Relaxed structures from a DFT study of these cases:
- bis(ethylcyclopentadienyl)ruthenium adsorbed on a full inhibitor layer of (dimethylamino)trimethylsilane (bound by SiMe3(NMe2) → SiC5H14N* + ½ H2; 2.0 per nm²) on bare Mo(110)
- the reaction Ru(EtCp)2 → C14H17Ru* + H* (by C-H scission; Ru(EtCp)2 = bis(ethylcyclopentadienyl)ruthenium) at a full inhibitor layer of (dimethylamino)trimethylsilane (bound by SiMe3(NMe2) → SiC5H14N* + ½ H2; 2.0 per nm²) on bare Mo(110)
- the reaction [C5H14NSi]* + Ru(EtCp)2 → EtCp* + [C5H14NSi]Ru(EtCp)* (Ru(EtCp)2 = bis(ethylcyclopentadienyl)ruthenium) at a full inhibitor layer of (dimethylamino)trimethylsilane (bound by SiMe3(NMe2) → SiC5H14N* + ½ H2; 2.0 per nm²) on bare Mo(110)
- bis(ethylcyclopentadienyl)ruthenium adsorbed on a full inhibitor layer of (dimethylamino)trimethylsilane (bound by SiMe3(NMe2) → SiC5H14N* + ½ H2; 2.0 per nm²), less one molecule per cell, on bare Mo(110)
- the reaction Ru(EtCp)2 → C14H17Ru* + H* (by C-H scission; Ru(EtCp)2 = bis(ethylcyclopentadienyl)ruthenium) at a full inhibitor layer of (dimethylamino)trimethylsilane (bound by SiMe3(NMe2) → SiC5H14N* + ½ H2; 2.0 per nm²), less one molecule per cell, on bare Mo(110)

They can include metastable forms and reference structures, such as a clean host or a free molecule. Learned potentials proposed many of the starting structures, and made any amorphous part.

A slab (C10H28Mo88N2Si2), relaxed in r2SCAN+rVV10 with the first 44 atoms held:
130
Lattice="12.9631 0 0 -6.1003 11.8623 0 0 0 25" pbc="T T F"
Mo 6.482 0 6
Mo 9.15 0.539 6
Mo 11.819 1.078 6
Mo 1.525 1.618 6
Mo 4.194 2.157 6
Mo 6.863 2.696 6
Mo 9.532 3.235 6
Mo -0.762 3.774 6
Mo 1.906 4.314 6
Mo 4.575 4.853 6
Mo 7.244 5.392 6
Mo -3.05 5.931 6
Mo -0.381 6.47 6
Mo 2.288 7.01 6
Mo 4.957 7.549 6
Mo 7.625 8.088 6
Mo -2.669 8.627 6
Mo 0 9.166 6
Mo 2.669 9.706 6
Mo 5.338 10.245 6
Mo -4.957 10.784 6
Mo -2.288 11.323 6
Mo 0 0 8.223
Mo 2.669 0.539 8.223
Mo 5.338 1.078 8.223
Mo 8.007 1.618 8.223
Mo 10.676 2.157 8.223
Mo 0.381 2.696 8.223
Mo 3.05 3.235 8.223
Mo 5.719 3.774 8.223
Mo 8.388 4.314 8.223
Mo -1.906 4.853 8.223
Mo 0.763 5.392 8.223
Mo 3.431 5.931 8.223
Mo 6.1 6.47 8.223
Mo 8.769 7.01 8.223
Mo -1.525 7.549 8.223
Mo 1.144 8.088 8.223
Mo 3.813 8.627 8.223
Mo 6.482 9.166 8.223
Mo -3.813 9.706 8.223
Mo -1.144 10.245 8.223
Mo 1.525 10.784 8.223
Mo 4.194 11.323 8.223
Mo 4.195 2.14 10.449
Mo -0.755 3.764 10.435
Mo 4.961 7.542 10.446
Mo 7.607 8.097 10.429
Mo 6.48 0.001 10.453
Mo 9.141 0.533 10.456
Mo 11.808 1.072 10.457
Mo 1.539 1.62 10.474
Mo 6.872 2.712 10.465
Mo 9.533 3.228 10.466
Mo 1.91 4.319 10.47
Mo 4.574 4.844 10.463
Mo 7.253 5.395 10.47
Mo 9.898 5.92 10.47
Mo -0.382 6.481 10.472
Mo 2.287 7.019 10.458
Mo -2.678 8.622 10.475
Mo -0.002 9.173 10.463
Mo 2.673 9.703 10.458
Mo 5.336 10.242 10.456
Mo -4.942 10.803 10.475
Mo -2.28 11.321 10.451
Mo 0.307 2.688 12.549
Mo 5.313 1.085 12.581
Mo 8.007 1.605 12.577
Mo 10.657 2.158 12.603
Mo 3.002 3.265 12.648
Mo 5.695 3.777 12.585
Mo -1.948 4.853 12.561
Mo 0.829 5.421 12.615
Mo 3.478 5.988 12.585
Mo 6.129 6.474 12.596
Mo 8.809 6.969 12.623
Mo -1.493 7.596 12.641
Mo 1.154 8.08 12.618
Mo 3.815 8.63 12.608
Mo 6.502 9.135 12.561
Mo -3.802 9.693 12.57
Mo -1.146 10.246 12.593
Mo 1.519 10.783 12.603
Mo 4.185 11.317 12.588
Mo 6.841 11.842 12.615
Mo 2.674 0.587 12.731
Mo 8.332 4.243 12.787
C -2.634 6.416 14.313
C 1.495 3.49 14.392
H 0.439 3.078 14.543
H -2.001 5.467 14.492
H 1.398 4.511 14.829
H -1.96 7.188 14.777
H 0.127 0.724 14.893
H -5.247 10.943 14.99
N 2.252 0.667 15.103
N 8.499 4.32 15.187
H 6.8 7.078 15.323
C 0.91 0.108 15.374
H 9.083 2.295 15.357
H 4.798 2.471 15.402
H 10.432 3.435 15.362
H 6.42 4.718 15.37
H 6.888 3.02 15.539
H -2.974 10.655 15.519
H 4.248 0.147 15.616
Si 9.07 5.986 15.632
Si 2.331 2.402 15.667
C 9.412 3.275 15.717
C 7.172 4.045 15.783
C -2.87 11.695 15.843
C 7.641 7.126 16.016
H 8.006 8.157 15.983
C 4.078 2.833 16.136
H 4.173 3.922 16.174
H 0.677 0.084 16.445
H 9.404 3.271 16.815
H 7.197 4.148 16.878
H -3.045 11.747 16.928
H 7.279 6.925 17.03
H 0.252 2.415 17.086
H 4.328 2.43 17.122
H -2.018 5.306 17.167
C 1.325 2.53 17.252
C -2.946 5.875 17.252
H -2.682 6.89 17.563
H 1.486 3.527 17.674
H 1.633 1.805 18.011
H 9.419 5.437 18.056

A slab (C10H28Mo88N2Si2), relaxed in r2SCAN+rVV10 with the first 44 atoms held:
130
Lattice="12.9631 0 0 -6.1003 11.8623 0 0 0 25" pbc="T T F"
Mo 6.482 0 6
Mo 9.15 0.539 6
Mo 11.819 1.078 6
Mo 1.525 1.618 6
Mo 4.194 2.157 6
Mo 6.863 2.696 6
Mo 9.532 3.235 6
Mo -0.762 3.774 6
Mo 1.906 4.314 6
Mo 4.575 4.853 6
Mo 7.244 5.392 6
Mo -3.05 5.931 6
Mo -0.381 6.47 6
Mo 2.288 7.01 6
Mo 4.957 7.549 6
Mo 7.625 8.088 6
Mo -2.669 8.627 6
Mo 0 9.166 6
Mo 2.669 9.706 6
Mo 5.338 10.245 6
Mo -4.957 10.784 6
Mo -2.288 11.323 6
Mo 0 0 8.223
Mo 2.669 0.539 8.223
Mo 5.338 1.078 8.223
Mo 8.007 1.618 8.223
Mo 10.676 2.157 8.223
Mo 0.381 2.696 8.223
Mo 3.05 3.235 8.223
Mo 5.719 3.774 8.223
Mo 8.388 4.314 8.223
Mo -1.906 4.853 8.223
Mo 0.763 5.392 8.223
Mo 3.431 5.931 8.223
Mo 6.1 6.47 8.223
Mo 8.769 7.01 8.223
Mo -1.525 7.549 8.223
Mo 1.144 8.088 8.223
Mo 3.813 8.627 8.223
Mo 6.482 9.166 8.223
Mo -3.813 9.706 8.223
Mo -1.144 10.245 8.223
Mo 1.525 10.784 8.223
Mo 4.194 11.323 8.223
Mo 4.196 2.14 10.45
Mo -0.755 3.764 10.435
Mo 4.961 7.543 10.447
Mo 7.606 8.096 10.427
Mo 6.481 0.001 10.453
Mo 9.144 0.532 10.456
Mo 11.807 1.073 10.457
Mo 1.537 1.619 10.475
Mo 6.873 2.711 10.464
Mo 9.533 3.227 10.465
Mo 1.909 4.319 10.47
Mo 4.573 4.843 10.464
Mo 7.251 5.393 10.469
Mo 9.895 5.921 10.471
Mo -0.383 6.48 10.471
Mo 2.289 7.019 10.458
Mo -2.678 8.623 10.474
Mo -0.002 9.171 10.461
Mo 2.673 9.703 10.459
Mo 5.338 10.244 10.458
Mo -4.942 10.803 10.476
Mo -2.28 11.322 10.452
Mo 5.315 1.086 12.583
Mo 8.005 1.609 12.578
Mo 10.658 2.158 12.6
Mo 0.313 2.689 12.553
Mo 5.697 3.776 12.588
Mo -1.948 4.851 12.561
Mo 0.824 5.423 12.607
Mo 3.477 5.989 12.589
Mo 6.124 6.47 12.597
Mo 8.807 6.967 12.619
Mo -1.491 7.599 12.64
Mo 1.148 8.08 12.618
Mo 3.815 8.627 12.605
Mo 6.501 9.134 12.563
Mo -3.8 9.69 12.566
Mo -1.142 10.247 12.594
Mo 1.518 10.779 12.6
Mo 4.185 11.32 12.589
Mo 6.841 11.841 12.622
Mo 2.675 0.583 12.731
Mo 2.995 3.259 12.652
Mo 8.33 4.241 12.791
C -2.638 6.42 14.31
C 1.509 3.472 14.412
H -2.005 5.473 14.493
H 0.444 3.082 14.551
H -1.966 7.194 14.772
H 0.116 0.741 14.866
H 1.429 4.491 14.85
H -5.287 10.941 14.952
N 2.237 0.643 15.101
N 8.505 4.32 15.189
C 0.884 0.102 15.347
H 6.79 7.079 15.305
H 9.121 2.305 15.357
H 4.8 2.429 15.404
H 10.453 3.464 15.363
H 6.424 4.7 15.386
H -3.013 10.614 15.503
H 6.907 3.005 15.552
Si 9.062 5.993 15.627
H 4.215 0.098 15.651
Si 2.333 2.372 15.681
C 9.434 3.289 15.719
C 7.185 4.033 15.795
C -2.91 11.648 15.847
C 7.626 7.125 16.006
H 7.987 8.158 15.985
C 4.085 2.787 16.146
H 4.186 3.875 16.195
H 0.636 0.071 16.415
H 9.428 3.284 16.816
H 7.216 4.138 16.89
H -3.111 11.685 16.928
H 7.256 6.914 17.015
H 0.258 2.385 17.104
H 4.339 2.373 17.126
H -2.018 5.346 17.166
C -2.954 5.902 17.249
C 1.332 2.489 17.27
H -2.703 6.923 17.553
H 1.503 3.478 17.705
H 1.634 1.751 18.019
H 9.418 5.462 18.057

A slab (C24H46Mo88N2RuSi2), relaxed in r2SCAN+rVV10 with the first 44 atoms held:
163
Lattice="12.9631 0 0 -6.1003 11.8623 0 0 0 27.5" pbc="T T F"
Mo 6.482 0 6
Mo 9.15 0.539 6
Mo 11.819 1.078 6
Mo 1.525 1.618 6
Mo 4.194 2.157 6
Mo 6.863 2.696 6
Mo 9.532 3.235 6
Mo -0.762 3.774 6
Mo 1.906 4.314 6
Mo 4.575 4.853 6
Mo 7.244 5.392 6
Mo -3.05 5.931 6
Mo -0.381 6.47 6
Mo 2.288 7.01 6
Mo 4.957 7.549 6
Mo 7.625 8.088 6
Mo -2.669 8.627 6
Mo 0 9.166 6
Mo 2.669 9.706 6
Mo 5.338 10.245 6
Mo -4.957 10.784 6
Mo -2.288 11.323 6
Mo 0 0 8.223
Mo 2.669 0.539 8.223
Mo 5.338 1.078 8.223
Mo 8.007 1.618 8.223
Mo 10.676 2.157 8.223
Mo 0.381 2.696 8.223
Mo 3.05 3.235 8.223
Mo 5.719 3.774 8.223
Mo 8.388 4.314 8.223
Mo -1.906 4.853 8.223
Mo 0.763 5.392 8.223
Mo 3.431 5.931 8.223
Mo 6.1 6.47 8.223
Mo 8.769 7.01 8.223
Mo -1.525 7.549 8.223
Mo 1.144 8.088 8.223
Mo 3.813 8.627 8.223
Mo 6.482 9.166 8.223
Mo -3.813 9.706 8.223
Mo -1.144 10.245 8.223
Mo 1.525 10.784 8.223
Mo 4.194 11.323 8.223
Mo 6.469 0.025 10.424
Mo -0.763 3.751 10.41
Mo -0.381 6.475 10.448
Mo 4.96 7.525 10.443
Mo 7.604 8.097 10.438
Mo -0.001 9.187 10.44
Mo -2.289 11.321 10.447
Mo 9.148 0.535 10.477
Mo 11.818 1.077 10.469
Mo 1.525 1.621 10.47
Mo 4.19 2.143 10.464
Mo 6.884 2.717 10.474
Mo 9.537 3.244 10.462
Mo 1.908 4.315 10.478
Mo 4.582 4.846 10.464
Mo 7.25 5.398 10.478
Mo 9.892 5.921 10.464
Mo 2.301 7.02 10.474
Mo -2.677 8.615 10.454
Mo 2.667 9.715 10.502
Mo 5.339 10.228 10.455
Mo -4.937 10.795 10.457
Mo 0.724 5.416 12.533
Mo -1.134 10.22 12.544
Mo 0.037 0.01 12.592
Mo 5.339 1.093 12.556
Mo 8.017 1.624 12.562
Mo 10.707 2.211 12.593
Mo 3.033 3.251 12.592
Mo 5.699 3.798 12.596
Mo -1.92 4.847 12.567
Mo 6.103 6.477 12.578
Mo 8.814 6.962 12.634
Mo -1.516 7.603 12.584
Mo 6.523 9.145 12.568
Mo -3.809 9.695 12.57
Mo 1.458 10.778 12.621
Mo 2.684 0.471 12.701
Mo 0.457 2.681 12.705
Mo 3.46 5.989 12.732
Mo 1.109 8.075 12.718
Mo 3.863 8.624 12.691
Mo 8.343 4.276 12.781
Mo 4.164 11.385 12.786
H 11.493 0.715 13.629
C -2.546 6.425 14.31
H -1.875 5.494 14.471
C 1.535 6.407 14.484
Ru 2.715 9.553 14.526
C 1.664 2.971 14.609
H 2.781 3.195 14.63
H 0.687 5.692 14.659
H -1.882 7.226 14.736
H 5.055 0.226 14.943
C 3.522 11.426 14.874
H 7.6 0.566 15
H 3.252 5.01 15.009
C 2.852 6.017 15.029
N 2.95 0.405 15.104
H 1.26 3.839 15.143
C 1.264 7.755 15.083
H 4.469 1.894 15.197
N 8.55 4.386 15.222
H -2.523 10.254 15.23
H 9.087 2.338 15.311
H 10.46 3.445 15.344
H 0.248 8.061 15.307
H -4.28 10.487 15.324
H 6.72 11.781 15.257
H 7.257 7.517 15.388
C 8.408 0.036 15.507
C 4.309 0.849 15.475
H 6.834 3.197 15.519
H 6.53 4.94 15.543
C -3.316 10.898 15.633
C 9.438 3.294 15.7
Si 9.245 5.996 15.688
Si 1.699 1.536 15.774
C 7.229 4.164 15.85
C 3.3 6.981 15.93
H 5.214 10.311 15.859
C 4.227 10.741 15.946
H 5.389 6.867 16.036
C 2.343 8.027 16.009
C 0.127 0.599 16.071
H 12.247 1.287 16.181
C 7.993 7.29 16.159
H 8.561 8.21 16.334
H 4.492 0.729 16.551
C 4.549 6.906 16.733
H -3.248 10.883 16.732
H 9.438 3.237 16.797
H 7.309 4.149 16.948
H 2.258 8.673 16.876
C 2.336 11.643 16.894
H 0.193 0.006 16.988
H -0.164 10.527 16.992
H 4.518 4.763 17.09
H -1.829 5.115 17.103
H 7.491 7.029 17.095
C -2.693 5.767 17.248
C 3.527 10.947 17.161
H 4.669 7.829 17.306
H 3.166 2.756 17.418
H 6.802 0.992 17.508
C 2.287 2.111 17.466
H -2.317 6.748 17.555
C 4.597 5.691 17.66
C 7.33 0.094 17.848
H 1.485 2.69 17.934
C 0.229 10.801 17.975
H 2.513 1.276 18.137
H 9.683 5.371 18.081
H 3.844 10.605 18.14
H 5.535 5.661 18.217
H 3.775 5.714 18.377
H 0.714 9.916 18.394
H -0.61 11.065 18.624
H 7.738 0.328 18.836
